Relaxed structures from a DFT study of F at the Σ7 (321)[-111] symmetric tilt grain boundary in bcc Mo

They can include metastable forms and reference structures, such as a clean host or a free molecule. Learned potentials proposed many of the starting structures, and made any amorphous part.

A periodic cell (FMo150), relaxed in r2SCAN with the first 20 atoms held:
151
Lattice="7.2764 6.8065 0 -6.3669 6.8065 0 0 0 25.7458" pbc="T T T"
Mo -0.894 1.156 0.536
Mo -4.533 7.961 0.536
Mo -1.804 7.962 0.536
Mo 0.925 7.962 0.536
Mo 3.654 7.962 0.536
Mo -1.869 3.673 0.943
Mo 0.859 3.672 0.943
Mo 3.588 3.673 0.943
Mo -0.05 10.479 0.943
Mo 2.678 10.479 0.943
Mo 0.036 1.312 23.963
Mo -3.602 8.119 23.963
Mo -0.873 8.119 23.963
Mo 1.855 8.119 23.963
Mo 4.584 8.119 23.963
Mo -2.767 5.698 24.999
Mo -0.039 5.698 24.999
Mo 2.69 5.698 24.999
Mo 5.419 5.698 24.999
Mo 1.78 12.504 24.999
Mo -5.47 5.997 2.032
Mo -2.742 5.998 2.033
Mo -0.012 5.999 2.033
Mo 2.718 5.998 2.03
Mo 5.447 5.998 2.033
Mo -0.016 1.685 2.885
Mo -3.653 8.491 2.884
Mo -0.924 8.492 2.885
Mo 1.804 8.492 2.889
Mo 4.529 8.492 2.89
Mo -3.646 4.073 3.622
Mo -0.917 4.071 3.617
Mo 1.814 4.072 3.618
Mo -1.823 10.879 3.621
Mo 0.905 10.877 3.624
Mo -4.573 6.506 4.521
Mo -1.843 6.507 4.519
Mo 0.887 6.507 4.517
Mo 3.616 6.504 4.521
Mo 6.344 6.503 4.521
Mo 0.887 2.139 5.345
Mo -2.743 8.946 5.344
Mo -1.845 2.138 5.35
Mo -0.018 8.95 5.353
Mo 2.704 8.947 5.358
Mo -2.744 4.559 6.168
Mo -0.01 4.561 6.159
Mo 2.72 4.56 6.16
Mo -0.917 11.364 6.17
Mo 1.808 11.364 6.177
Mo -0.018 0.19 7.025
Mo -3.652 7.001 7.021
Mo -0.92 7.002 7.022
Mo 1.807 7.009 7.025
Mo 4.53 7.002 7.026
Mo -0.93 2.623 7.86
Mo 1.826 2.614 7.851
Mo -1.822 9.422 7.877
Mo 0.897 9.429 7.901
Mo 3.62 9.432 7.9
Mo -4.553 5.034 8.684
Mo -1.834 5.045 8.665
Mo 0.905 5.04 8.651
Mo 3.639 5.036 8.662
Mo -0.006 11.837 8.682
Mo -5.446 7.487 9.521
Mo -2.717 7.49 9.534
Mo -0.002 7.498 9.548
Mo 2.718 7.492 9.55
Mo 5.445 7.5 9.551
Mo 0.019 3.128 10.271
Mo 2.802 3.071 10.407
Mo -2.737 3.085 10.485
Mo -0.888 9.882 10.505
Mo 1.827 9.882 10.517
Mo -3.668 5.503 11.092
Mo -0.931 5.49 11.075
Mo 1.781 5.48 11.063
Mo 4.489 5.461 11.07
Mo 0.874 12.304 11.084
Mo 6.282 7.816 12.022
Mo -4.419 7.921 12.101
Mo -1.788 7.922 12.118
Mo 0.955 7.916 12.11
Mo 3.668 7.921 12.125
F 0.338 2.642 12.322
Mo -2.748 5.673 13.427
Mo -0.019 5.706 13.443
Mo 2.696 5.651 13.399
Mo 5.422 5.67 13.405
Mo 1.791 12.508 13.416
Mo 0.013 9.96 13.811
Mo 2.742 9.969 13.839
Mo -2.693 9.972 13.857
Mo -1.905 3.162 13.975
Mo 0.968 3.238 14.239
Mo -1.826 7.636 14.94
Mo 0.901 7.631 14.923
Mo 3.612 7.6 14.932
Mo 6.345 7.63 14.927
Mo -4.549 7.621 14.965
Mo -3.647 5.149 15.793
Mo 1.824 5.136 15.818
Mo 4.55 5.129 15.79
Mo -0.928 5.159 15.821
Mo 0.906 11.945 15.774
Mo -0.915 9.554 16.534
Mo 1.803 9.555 16.52
Mo 4.525 9.552 16.52
Mo -0.009 2.745 16.578
Mo 2.759 2.736 16.606
Mo -5.455 7.113 17.441
Mo -2.721 7.118 17.446
Mo 0.011 7.12 17.434
Mo 2.738 7.123 17.431
Mo 5.464 7.115 17.427
Mo -1.817 4.669 18.277
Mo 0.918 4.674 18.286
Mo 3.653 4.675 18.275
Mo 0.01 11.475 18.265
Mo 2.732 11.473 18.266
Mo -0.921 2.249 19.094
Mo 1.819 2.249 19.1
Mo -1.807 9.055 19.101
Mo 0.908 9.058 19.082
Mo 3.631 9.052 19.081
Mo -3.635 6.61 19.943
Mo -0.905 6.612 19.945
Mo 1.824 6.612 19.944
Mo 4.553 6.61 19.942
Mo 0.913 13.414 19.941
Mo -2.725 4.184 20.812
Mo 0.005 4.181 20.817
Mo 2.737 4.18 20.812
Mo -0.9 10.988 20.808
Mo 1.826 10.987 20.806
Mo 0.91 1.77 21.59
Mo -2.726 8.577 21.588
Mo 0.004 8.577 21.587
Mo 2.73 8.578 21.58
Mo 5.457 8.576 21.581
Mo -4.552 6.105 22.447
Mo -1.824 6.105 22.448
Mo 0.907 6.106 22.448
Mo 3.637 6.105 22.446
Mo 6.365 6.104 22.445
Mo -0.917 3.727 23.417
Mo 1.812 3.728 23.419
Mo -1.828 10.535 23.418
Mo 0.901 10.534 23.415
Mo 3.629 10.533 23.414

A periodic cell (FMo150), relaxed in r2SCAN with the first 20 atoms held:
151
Lattice="7.2764 6.8065 0 -6.3669 6.8065 0 0 0 25.7458" pbc="T T T"
Mo -0.894 1.156 0.536
Mo -4.533 7.961 0.536
Mo -1.804 7.962 0.536
Mo 0.925 7.962 0.536
Mo 3.654 7.962 0.536
Mo -1.869 3.673 0.943
Mo 0.859 3.672 0.943
Mo 3.588 3.673 0.943
Mo -0.05 10.479 0.943
Mo 2.678 10.479 0.943
Mo 0.036 1.312 23.963
Mo -3.602 8.119 23.963
Mo -0.873 8.119 23.963
Mo 1.855 8.119 23.963
Mo 4.584 8.119 23.963
Mo -2.767 5.698 24.999
Mo -0.039 5.698 24.999
Mo 2.69 5.698 24.999
Mo 5.419 5.698 24.999
Mo 1.78 12.504 24.999
Mo -5.471 6.002 2.036
Mo -2.741 6.001 2.036
Mo -0.013 6.001 2.035
Mo 2.715 6.001 2.035
Mo 5.443 6.003 2.037
Mo -0.017 1.692 2.888
Mo -3.656 8.498 2.89
Mo -0.928 8.498 2.89
Mo 1.802 8.497 2.887
Mo 4.53 8.498 2.888
Mo -3.645 4.078 3.624
Mo -0.916 4.079 3.625
Mo 1.811 4.078 3.626
Mo -1.829 10.886 3.625
Mo 0.901 10.884 3.624
Mo -4.574 6.516 4.523
Mo -1.845 6.514 4.524
Mo 0.883 6.513 4.525
Mo 3.611 6.514 4.526
Mo 6.341 6.515 4.523
Mo -1.839 2.151 5.354
Mo 0.885 2.153 5.36
Mo -2.755 8.958 5.36
Mo -0.026 8.957 5.356
Mo 2.705 8.957 5.353
Mo -2.739 4.57 6.169
Mo -0.013 4.57 6.176
Mo 2.714 4.569 6.179
Mo -0.925 11.376 6.175
Mo 1.806 11.377 6.17
Mo -0.017 0.209 7.031
Mo -3.656 7.019 7.032
Mo -0.93 7.014 7.032
Mo 1.802 7.011 7.031
Mo 4.531 7.014 7.029
Mo -0.926 2.636 7.899
Mo 1.8 2.64 7.906
Mo -1.84 9.444 7.9
Mo 0.894 9.437 7.88
Mo 3.635 9.437 7.872
Mo -1.825 5.044 8.673
Mo 0.9 5.046 8.683
Mo 3.629 5.05 8.685
Mo -4.554 5.05 8.663
Mo -0.014 11.86 8.667
Mo -5.474 7.521 9.548
Mo -0.008 7.51 9.545
Mo 2.729 7.507 9.537
Mo 5.451 7.52 9.548
Mo -2.746 7.516 9.55
Mo 1.865 9.875 10.357
Mo -2.724 3.092 10.495
Mo -0.002 3.094 10.524
Mo 2.733 3.089 10.516
Mo -0.93 9.889 10.458
Mo -3.67 5.545 11.044
Mo 0.87 12.358 11.043
Mo -0.959 5.503 11.07
Mo 1.782 5.506 11.082
Mo 4.518 5.501 11.088
Mo -0.902 1.132 12.12
Mo 0.917 7.846 12.086
Mo -4.525 7.936 12.12
Mo -1.773 7.943 12.117
Mo 3.66 7.93 12.111
F 1.446 10.478 12.454
Mo -0.025 5.639 13.398
Mo -2.754 5.668 13.392
Mo 2.71 5.655 13.411
Mo 5.411 5.682 13.426
Mo 1.806 12.588 13.429
Mo -1.81 3.143 13.842
Mo 0.925 3.141 13.846
Mo -2.709 9.937 13.847
Mo -0.102 9.906 13.986
Mo 2.844 9.942 14.031
Mo -4.547 7.623 14.934
Mo -1.833 7.584 14.938
Mo 0.898 7.605 14.915
Mo 3.648 7.618 14.94
Mo 6.362 7.619 14.939
Mo -3.634 5.111 15.782
Mo -0.909 5.116 15.783
Mo 1.824 5.122 15.775
Mo 4.546 5.125 15.795
Mo 0.909 11.937 15.799
Mo -0.003 2.734 16.528
Mo 2.723 2.734 16.537
Mo -0.927 9.535 16.531
Mo 1.819 9.532 16.538
Mo 4.565 9.532 16.572
Mo -5.444 7.1 17.431
Mo -2.717 7.1 17.429
Mo 0.014 7.097 17.423
Mo 2.737 7.101 17.43
Mo 5.469 7.099 17.436
Mo -1.804 4.66 18.266
Mo 0.92 4.658 18.261
Mo 3.647 4.655 18.265
Mo 0.013 11.463 18.269
Mo 2.742 11.463 18.266
Mo -0.899 2.238 19.088
Mo 1.822 2.238 19.081
Mo -1.817 9.041 19.082
Mo 0.909 9.045 19.079
Mo 3.643 9.045 19.087
Mo -3.631 6.6 19.938
Mo -0.901 6.601 19.936
Mo 1.827 6.6 19.936
Mo 4.555 6.602 19.937
Mo 0.918 13.406 19.939
Mo -2.718 4.173 20.805
Mo 0.011 4.174 20.805
Mo 2.738 4.174 20.803
Mo -0.901 10.981 20.805
Mo 1.829 10.979 20.808
Mo 0.914 1.764 21.583
Mo -2.724 8.57 21.579
Mo 0.005 8.569 21.58
Mo 2.731 8.57 21.583
Mo 5.461 8.569 21.581
Mo -4.549 6.101 22.444
Mo -1.82 6.101 22.445
Mo 0.908 6.1 22.444
Mo 3.637 6.1 22.444
Mo 6.365 6.101 22.445
Mo -0.918 3.725 23.415
Mo 1.811 3.725 23.414
Mo -1.827 10.531 23.414
Mo 0.903 10.532 23.414
Mo 3.632 10.531 23.416

A periodic cell (FMo150), relaxed in r2SCAN with the first 20 atoms held:
151
Lattice="7.2764 6.8065 0 -6.3669 6.8065 0 0 0 25.7458" pbc="T T T"
Mo -0.894 1.156 0.536
Mo -4.533 7.961 0.536
Mo -1.804 7.962 0.536
Mo 0.925 7.962 0.536
Mo 3.654 7.962 0.536
Mo -1.869 3.673 0.943
Mo 0.859 3.672 0.943
Mo 3.588 3.673 0.943
Mo -0.05 10.479 0.943
Mo 2.678 10.479 0.943
Mo 0.036 1.312 23.963
Mo -3.602 8.119 23.963
Mo -0.873 8.119 23.963
Mo 1.855 8.119 23.963
Mo 4.584 8.119 23.963
Mo -2.767 5.698 24.999
Mo -0.039 5.698 24.999
Mo 2.69 5.698 24.999
Mo 5.419 5.698 24.999
Mo 1.78 12.504 24.999
Mo -5.47 6.002 2.036
Mo -2.741 6.001 2.034
Mo -0.012 6.001 2.034
Mo 2.715 6.001 2.035
Mo 5.443 6.003 2.036
Mo -0.016 1.692 2.887
Mo -3.656 8.498 2.89
Mo -0.928 8.497 2.89
Mo 1.801 8.497 2.886
Mo 4.531 8.498 2.887
Mo -3.644 4.078 3.622
Mo -0.916 4.079 3.625
Mo 1.811 4.078 3.626
Mo -1.829 10.885 3.623
Mo 0.901 10.884 3.622
Mo -4.572 6.515 4.521
Mo -1.843 6.513 4.523
Mo 0.884 6.512 4.524
Mo 3.611 6.514 4.524
Mo 6.342 6.515 4.522
Mo -1.837 2.15 5.351
Mo 0.886 2.152 5.359
Mo -2.755 8.956 5.359
Mo -0.027 8.956 5.354
Mo 2.706 8.956 5.35
Mo -2.739 4.57 6.168
Mo -0.012 4.57 6.176
Mo 2.714 4.568 6.178
Mo -0.924 11.376 6.172
Mo 1.809 11.377 6.165
Mo -0.012 0.209 7.027
Mo -3.654 7.019 7.03
Mo -0.929 7.013 7.031
Mo 1.801 7.012 7.031
Mo 4.532 7.014 7.026
Mo -0.921 2.634 7.896
Mo 1.802 2.638 7.905
Mo -1.84 9.443 7.898
Mo 0.896 9.439 7.874
Mo 3.639 9.435 7.864
Mo -4.551 5.049 8.661
Mo -1.826 5.043 8.678
Mo 0.901 5.046 8.685
Mo 3.629 5.052 8.68
Mo -0.014 11.862 8.662
Mo 2.73 7.504 9.539
Mo 5.456 7.516 9.537
Mo -5.467 7.514 9.551
Mo -2.743 7.506 9.55
Mo -0.009 7.509 9.551
Mo 1.867 9.896 10.322
Mo -0.938 9.903 10.435
Mo -2.714 3.08 10.488
Mo 0.001 3.088 10.52
Mo 2.734 3.085 10.509
Mo -3.683 5.51 11.065
Mo -0.961 5.493 11.074
Mo 1.783 5.499 11.081
Mo 4.523 5.504 11.083
Mo 0.886 12.36 11.05
Mo -0.886 1.13 12.127
Mo -4.512 7.938 12.114
Mo -1.781 7.946 12.12
Mo 0.882 7.858 12.069
Mo 3.71 7.899 12.1
F 1.42 9.967 12.452
Mo -2.755 5.673 13.399
Mo -0.03 5.661 13.402
Mo 2.704 5.667 13.412
Mo 5.436 5.652 13.42
Mo 1.813 12.56 13.439
Mo -1.81 3.148 13.843
Mo 0.914 3.147 13.846
Mo -2.728 9.946 13.853
Mo -0.126 9.955 14.007
Mo 2.847 9.961 14.06
Mo -4.563 7.616 14.926
Mo -1.849 7.587 14.943
Mo 0.886 7.603 14.937
Mo 3.639 7.618 14.938
Mo 6.351 7.615 14.941
Mo -3.635 5.104 15.789
Mo -0.915 5.116 15.789
Mo 1.816 5.123 15.776
Mo 4.533 5.13 15.797
Mo 0.903 11.934 15.801
Mo -0.011 2.734 16.527
Mo 2.711 2.734 16.537
Mo -0.94 9.536 16.536
Mo 1.812 9.53 16.546
Mo 4.565 9.528 16.58
Mo -5.45 7.098 17.429
Mo -2.727 7.102 17.431
Mo 0.005 7.096 17.429
Mo 2.733 7.101 17.434
Mo 5.463 7.097 17.437
Mo -1.809 4.659 18.269
Mo 0.916 4.657 18.263
Mo 3.639 4.655 18.267
Mo 0.004 11.462 18.27
Mo 2.737 11.461 18.27
Mo -0.902 2.236 19.091
Mo 1.815 2.237 19.082
Mo -1.824 9.04 19.084
Mo 0.903 9.044 19.082
Mo 3.638 9.042 19.091
Mo -3.636 6.599 19.94
Mo -0.906 6.6 19.938
Mo 1.822 6.598 19.938
Mo 4.552 6.6 19.939
Mo 0.914 13.405 19.94
Mo -2.722 4.172 20.808
Mo 0.007 4.173 20.807
Mo 2.734 4.172 20.805
Mo -0.905 10.98 20.807
Mo 1.824 10.978 20.81
Mo 0.911 1.763 21.585
Mo -2.728 8.57 21.58
Mo 0.001 8.568 21.581
Mo 2.728 8.569 21.585
Mo 5.458 8.568 21.583
Mo -4.551 6.1 22.446
Mo -1.823 6.1 22.445
Mo 0.906 6.099 22.445
Mo 3.634 6.1 22.446
Mo 6.363 6.1 22.446
Mo -0.919 3.725 23.416
Mo 1.809 3.724 23.415
Mo -1.829 10.531 23.415
Mo 0.902 10.531 23.415
Mo 3.63 10.53 23.417

A slab (FMo150), relaxed in r2SCAN with the first 20 atoms held:
151
Lattice="7.2764 6.8065 0 -6.3669 6.8065 0 0 0 37.22" pbc="T T F"
Mo 0.014 1.483 17.141
Mo -3.624 8.29 17.141
Mo -0.895 8.29 17.141
Mo 1.833 8.29 17.141
Mo 4.562 8.29 17.141
Mo -2.746 5.765 18.059
Mo -0.018 5.765 18.059
Mo 2.711 5.765 18.059
Mo 5.44 5.765 18.059
Mo 1.801 12.571 18.059
Mo -0.871 1.008 19.441
Mo -4.51 7.814 19.441
Mo -1.781 7.814 19.441
Mo 0.948 7.814 19.441
Mo 3.676 7.814 19.441
Mo -1.858 3.556 19.504
Mo 0.871 3.555 19.504
Mo 3.599 3.556 19.504
Mo -0.039 10.362 19.504
Mo 2.69 10.362 19.504
Mo -2.734 5.774 6.503
Mo -0.006 5.774 6.503
Mo 2.723 5.774 6.503
Mo 5.452 5.774 6.503
Mo 1.814 12.581 6.503
Mo -1.852 3.375 7.245
Mo 0.876 3.375 7.245
Mo 3.605 3.375 7.245
Mo -0.033 10.181 7.245
Mo 2.695 10.181 7.245
Mo -4.537 7.757 7.954
Mo -1.808 7.757 7.954
Mo 0.921 7.757 7.954
Mo 3.649 7.757 7.954
Mo 6.378 7.757 7.954
Mo -3.6 5.328 8.82
Mo -0.872 5.328 8.82
Mo 1.857 5.328 8.82
Mo 4.586 5.328 8.82
Mo 0.947 12.135 8.82
Mo -2.687 2.897 9.653
Mo 0.042 2.897 9.653
Mo 2.77 2.897 9.653
Mo -0.868 9.704 9.653
Mo 1.861 9.704 9.653
Mo -5.423 7.271 10.5
Mo -2.695 7.271 10.5
Mo 0.034 7.271 10.5
Mo 2.763 7.271 10.5
Mo 5.491 7.271 10.5
Mo -1.807 4.832 11.369
Mo 0.922 4.832 11.369
Mo 3.651 4.832 11.369
Mo 0.012 11.638 11.369
Mo 2.741 11.638 11.369
Mo -0.898 2.402 12.2
Mo 1.831 2.402 12.2
Mo -1.808 9.209 12.2
Mo 0.921 9.209 12.2
Mo 3.649 9.209 12.2
Mo -3.63 6.78 13.039
Mo -0.901 6.78 13.039
Mo 1.827 6.78 13.039
Mo 4.556 6.78 13.039
Mo 0.918 13.586 13.039
Mo -2.714 4.347 13.891
Mo 0.015 4.348 13.891
Mo 2.744 4.348 13.891
Mo -0.895 11.154 13.891
Mo 1.834 11.154 13.891
Mo 0.92 1.928 14.705
Mo -2.718 8.734 14.705
Mo 0.011 8.735 14.705
Mo 2.739 8.734 14.705
Mo 5.468 8.734 14.705
Mo -4.545 6.285 15.542
Mo -1.817 6.285 15.542
Mo 0.912 6.285 15.543
Mo 3.64 6.285 15.543
Mo 6.369 6.285 15.542
Mo -0.895 3.864 16.474
Mo 1.834 3.864 16.474
Mo -1.804 10.671 16.473
Mo 0.924 10.671 16.473
Mo 3.653 10.671 16.473
Mo -2.751 5.811 20.866
Mo -0.023 5.812 20.868
Mo 2.706 5.812 20.87
Mo 5.436 5.81 20.865
Mo 1.795 12.618 20.868
Mo 0.002 1.532 21.751
Mo -3.636 8.339 21.752
Mo -0.907 8.339 21.753
Mo 1.822 8.339 21.751
Mo 4.551 8.339 21.751
Mo -3.632 3.908 22.439
Mo -0.903 3.908 22.44
Mo 1.825 3.906 22.439
Mo -1.813 10.713 22.441
Mo 0.917 10.714 22.439
Mo -4.564 6.333 23.366
Mo -1.836 6.334 23.366
Mo 0.892 6.333 23.365
Mo 3.619 6.331 23.361
Mo 6.348 6.334 23.367
Mo -1.833 1.972 24.19
Mo 0.895 1.974 24.191
Mo -2.745 8.779 24.191
Mo -0.014 8.777 24.191
Mo 2.715 8.777 24.192
Mo -2.739 4.387 25.005
Mo -0.007 4.388 25.006
Mo 2.721 4.387 25.009
Mo -0.919 11.194 25.005
Mo 1.807 11.195 25.005
Mo -0.004 0.011 25.856
Mo -3.651 6.821 25.86
Mo -0.922 6.818 25.856
Mo 1.81 6.818 25.863
Mo 4.543 6.819 25.87
Mo -0.902 2.455 26.723
Mo 1.828 2.453 26.729
Mo -1.81 9.266 26.725
Mo 0.918 9.263 26.725
Mo 3.642 9.268 26.719
Mo -4.526 4.885 27.57
Mo -1.8 4.879 27.563
Mo 0.93 4.882 27.566
Mo 3.654 4.876 27.568
Mo 0.018 11.69 27.572
Mo -5.466 7.319 28.421
Mo -2.719 7.316 28.397
Mo 0.012 7.317 28.405
Mo 2.738 7.316 28.397
Mo 5.438 7.312 28.368
Mo -0.03 2.916 29.256
Mo 2.71 2.914 29.284
Mo -0.924 9.739 29.271
Mo 1.808 9.73 29.269
Mo 4.55 9.717 29.27
Mo 0.844 12.181 29.946
Mo -3.701 5.375 29.971
Mo -0.973 5.353 29.963
Mo 1.752 5.366 29.971
Mo 4.497 5.385 29.97
Mo -1.861 7.749 30.72
Mo 0.876 7.75 30.716
Mo 3.668 7.76 30.728
Mo -4.55 7.754 30.778
Mo 6.3 7.786 30.821
F 0.446 1.172 32.348

A slab (FMo150), relaxed in r2SCAN with the first 20 atoms held:
151
Lattice="7.2764 6.8065 0 -6.3669 6.8065 0 0 0 37.22" pbc="T T F"
Mo 0.014 1.483 17.141
Mo -3.624 8.29 17.141
Mo -0.895 8.29 17.141
Mo 1.833 8.29 17.141
Mo 4.562 8.29 17.141
Mo -2.746 5.765 18.059
Mo -0.018 5.765 18.059
Mo 2.711 5.765 18.059
Mo 5.44 5.765 18.059
Mo 1.801 12.571 18.059
Mo -0.871 1.008 19.441
Mo -4.51 7.814 19.441
Mo -1.781 7.814 19.441
Mo 0.948 7.814 19.441
Mo 3.676 7.814 19.441
Mo -1.858 3.556 19.504
Mo 0.871 3.555 19.504
Mo 3.599 3.556 19.504
Mo -0.039 10.362 19.504
Mo 2.69 10.362 19.504
F -4.076 6.003 4.877
Mo -2.702 5.77 6.444
Mo 1.777 12.607 6.4
Mo -0.016 5.765 6.501
Mo 2.723 5.765 6.506
Mo 5.515 5.776 6.493
Mo -1.854 3.391 7.25
Mo 3.598 3.381 7.249
Mo 0.874 3.368 7.258
Mo -0.023 10.207 7.251
Mo 2.689 10.198 7.274
Mo -1.816 7.736 7.941
Mo -4.556 7.737 7.969
Mo 3.649 7.745 7.955
Mo 6.391 7.732 7.955
Mo 0.917 7.755 7.954
Mo -3.623 5.332 8.803
Mo -0.875 5.329 8.826
Mo 1.856 5.33 8.818
Mo 4.581 5.329 8.826
Mo 0.915 12.133 8.856
Mo 1.86 9.706 9.649
Mo -2.684 2.902 9.651
Mo 0.042 2.896 9.658
Mo 2.772 2.899 9.656
Mo -0.871 9.699 9.654
Mo -5.426 7.271 10.5
Mo -2.696 7.268 10.493
Mo 0.033 7.275 10.498
Mo 2.761 7.273 10.497
Mo 5.485 7.277 10.503
Mo -1.808 4.833 11.368
Mo 0.921 4.831 11.372
Mo 3.653 4.83 11.365
Mo 0.02 11.639 11.358
Mo 2.749 11.637 11.371
Mo -0.9 2.402 12.201
Mo 1.832 2.403 12.199
Mo -1.806 9.209 12.197
Mo 0.921 9.21 12.201
Mo 3.647 9.21 12.2
Mo -3.63 6.781 13.039
Mo -0.903 6.779 13.039
Mo 1.828 6.778 13.038
Mo 4.557 6.778 13.037
Mo 0.918 13.586 13.04
Mo -2.714 4.347 13.893
Mo 0.015 4.348 13.892
Mo 2.744 4.347 13.893
Mo -0.898 11.153 13.898
Mo 1.832 11.154 13.89
Mo 0.92 1.927 14.705
Mo -2.719 8.732 14.706
Mo 0.01 8.733 14.704
Mo 2.74 8.734 14.706
Mo 5.467 8.734 14.706
Mo -4.546 6.285 15.543
Mo -1.817 6.285 15.542
Mo 0.911 6.285 15.542
Mo 3.639 6.285 15.544
Mo 6.369 6.285 15.543
Mo -0.894 3.864 16.474
Mo 1.834 3.864 16.473
Mo -1.803 10.67 16.47
Mo 0.926 10.67 16.476
Mo 3.653 10.671 16.473
Mo -2.75 5.811 20.867
Mo -0.021 5.811 20.867
Mo 2.708 5.81 20.867
Mo 5.436 5.81 20.867
Mo 1.798 12.617 20.867
Mo 0.005 1.532 21.752
Mo -3.634 8.338 21.752
Mo -0.905 8.338 21.752
Mo 1.824 8.338 21.752
Mo 4.553 8.338 21.752
Mo -3.629 3.907 22.44
Mo -0.9 3.907 22.44
Mo 1.829 3.907 22.44
Mo -1.809 10.713 22.44
Mo 0.919 10.714 22.44
Mo -4.562 6.333 23.366
Mo -1.833 6.333 23.366
Mo 0.895 6.333 23.366
Mo 3.624 6.333 23.366
Mo 6.353 6.333 23.366
Mo -1.83 1.972 24.19
Mo 0.898 1.972 24.19
Mo -2.74 8.778 24.19
Mo -0.011 8.778 24.19
Mo 2.717 8.778 24.19
Mo -2.733 4.387 25.006
Mo -0.005 4.386 25.006
Mo 2.724 4.386 25.006
Mo -0.914 11.193 25.006
Mo 1.814 11.193 25.006
Mo -0.007 0.012 25.86
Mo -3.645 6.819 25.86
Mo -0.916 6.819 25.86
Mo 1.812 6.819 25.86
Mo 4.541 6.819 25.86
Mo -0.895 2.455 26.722
Mo 1.834 2.454 26.722
Mo -1.805 9.261 26.722
Mo 0.924 9.261 26.722
Mo 3.653 9.261 26.722
Mo -4.524 4.88 27.568
Mo -1.795 4.88 27.568
Mo 0.934 4.88 27.568
Mo 3.662 4.88 27.568
Mo 0.024 11.686 27.568
Mo -5.439 7.315 28.403
Mo -2.711 7.315 28.403
Mo 0.018 7.315 28.403
Mo 2.747 7.315 28.403
Mo 5.475 7.315 28.403
Mo -2.734 2.935 29.271
Mo -0.006 2.935 29.271
Mo 2.723 2.935 29.271
Mo -0.915 9.741 29.271
Mo 1.814 9.741 29.271
Mo -3.694 5.36 29.975
Mo -0.966 5.36 29.975
Mo 1.763 5.36 29.975
Mo 4.492 5.36 29.975
Mo 0.853 12.166 29.975
Mo -4.575 7.758 30.719
Mo -1.847 7.758 30.719
Mo 0.882 7.758 30.719
Mo 3.611 7.758 30.719
Mo 6.339 7.758 30.719
